Relaxed crystal structures

Rb2Ag2SnSe4 (Ibam), relaxed in r2SCAN+rVV10:
{"group": "Ibam", "cell": {"a": 5.937, "b": 12.323, "c": 14.178}, "sites": [["Rb", "8j", 0.2227, 0.374, 0], ["Ag", "8g", 0, 0.2803, 0.25], ["Sn", "4a", 0, 0, 0.25], ["Se", "16k", 0.2198, 0.1193, 0.1364]]}

Cs2Ag2SnTe4 (Ibam), relaxed in r2SCAN+rVV10:
{"group": "Ibam", "cell": {"a": 6.421, "b": 13.255, "c": 15.391}, "sites": [["Cs", "8j", 0.2275, 0.3745, 0], ["Ag", "8g", 0, 0.271, 0.25], ["Sn", "4a", 0, 0, 0.25], ["Te", "16k", 0.2279, 0.1233, 0.1412]]}

K2Ag2GeSe4 (P2/c), relaxed in r2SCAN+rVV10:
{"group": "P2/c", "cell": {"a": 7.335, "b": 5.845, "c": 12.117, "beta": 114.28}, "sites": [["K", "2d", 0.5, 0, 0], ["K", "2f", 0.5, 0.531, 0.25], ["Ag", "4g", 0.0016, 0.2488, 0.5319], ["Ge", "2e", 0, 0.2515, 0.25], ["Se", "4g", 0.2263, 0.4648, 0.417], ["Se", "4g", 0.2274, 0.0425, 0.1951]]}

Cs2Ag2GeTe4 (Ibam), relaxed in r2SCAN+rVV10:
{"group": "Ibam", "cell": {"a": 6.389, "b": 13.066, "c": 15.069}, "sites": [["Cs", "8j", 0.2182, 0.371, 0], ["Ag", "8g", 0, 0.2752, 0.25], ["Ge", "4a", 0, 0, 0.25], ["Te", "16k", 0.2163, 0.1171, 0.1451]]}

Rb2Ag2GeSe4 (Ibam), relaxed in r2SCAN+rVV10:
{"group": "Ibam", "cell": {"a": 5.943, "b": 12.135, "c": 13.764}, "sites": [["Rb", "8j", 0.2162, 0.3716, 0], ["Ag", "8g", 0, 0.2828, 0.25], ["Ge", "4a", 0, 0, 0.25], ["Se", "16k", 0.2083, 0.1124, 0.1415]]}

K2Ag2SiTe4 (Ibam), relaxed in r2SCAN+rVV10:
{"group": "Ibam", "cell": {"a": 6.039, "b": 12.915, "c": 14.511}, "sites": [["K", "8j", 0.2243, 0.3757, 0], ["Ag", "8g", 0, 0.2731, 0.25], ["Si", "4a", 0, 0, 0.25], ["Te", "16k", 0.2172, 0.1118, 0.1396]]}

K2Ag2SiTe4 (P2/c), relaxed in r2SCAN+rVV10:
{"group": "P2/c", "cell": {"a": 7.841, "b": 6.08, "c": 12.942, "beta": 114.3}, "sites": [["K", "2d", 0.5, 0, 0], ["K", "2f", 0.5, 0.5281, 0.25], ["Ag", "4g", 0.0036, 0.2495, 0.5236], ["Si", "2e", 0, 0.2515, 0.25], ["Te", "4g", 0.2229, 0.4719, 0.4163], ["Te", "4g", 0.2244, 0.0363, 0.1943]]}

Rb2Ag2SnTe4 (P2/c), relaxed in r2SCAN+rVV10:
{"group": "P2/c", "cell": {"a": 8.205, "b": 6.244, "c": 13.186, "beta": 113.54}, "sites": [["Rb", "2d", 0.5, 0, 0], ["Rb", "2f", 0.5, 0.5193, 0.25], ["Ag", "4g", 0.003, 0.248, 0.5196], ["Sn", "2e", 0, 0.2528, 0.25], ["Te", "4g", 0.2273, 0.4866, 0.4282], ["Te", "4g", 0.229, 0.0209, 0.1855]]}

Rb2Ag2SiTe4 (Ibam), relaxed in r2SCAN+rVV10:
{"group": "Ibam", "cell": {"a": 6.202, "b": 12.887, "c": 14.687}, "sites": [["Rb", "8j", 0.2194, 0.3708, 0], ["Ag", "8g", 0, 0.2748, 0.25], ["Si", "4a", 0, 0, 0.25], ["Te", "16k", 0.2153, 0.1124, 0.1425]]}

Rb2Ag2SiTe4 (P2/c), relaxed in r2SCAN+rVV10:
{"group": "P2/c", "cell": {"a": 7.92, "b": 6.246, "c": 12.938, "beta": 113.4}, "sites": [["Rb", "2d", 0.5, 0, 0], ["Rb", "2f", 0.5, 0.54, 0.25], ["Ag", "4g", 0.0087, 0.2374, 0.5269], ["Si", "2e", 0, 0.2608, 0.25], ["Te", "4g", 0.212, 0.476, 0.4166], ["Te", "4g", 0.2198, 0.0467, 0.1929]]}

Rb2Ag2SiTe4 (Ccce), relaxed in r2SCAN+rVV10:
{"group": "Ccce", "origin": 1, "cell": {"a": 6.302, "b": 14.61, "c": 12.74}, "sites": [["Rb", "8h", 0.25, 0.25, 0.3685], ["Ag", "8g", 0, 0, 0.2733], ["Si", "4a", 0, 0, 0], ["Te", "16i", 0.2203, 0.1075, 0.1112]]}
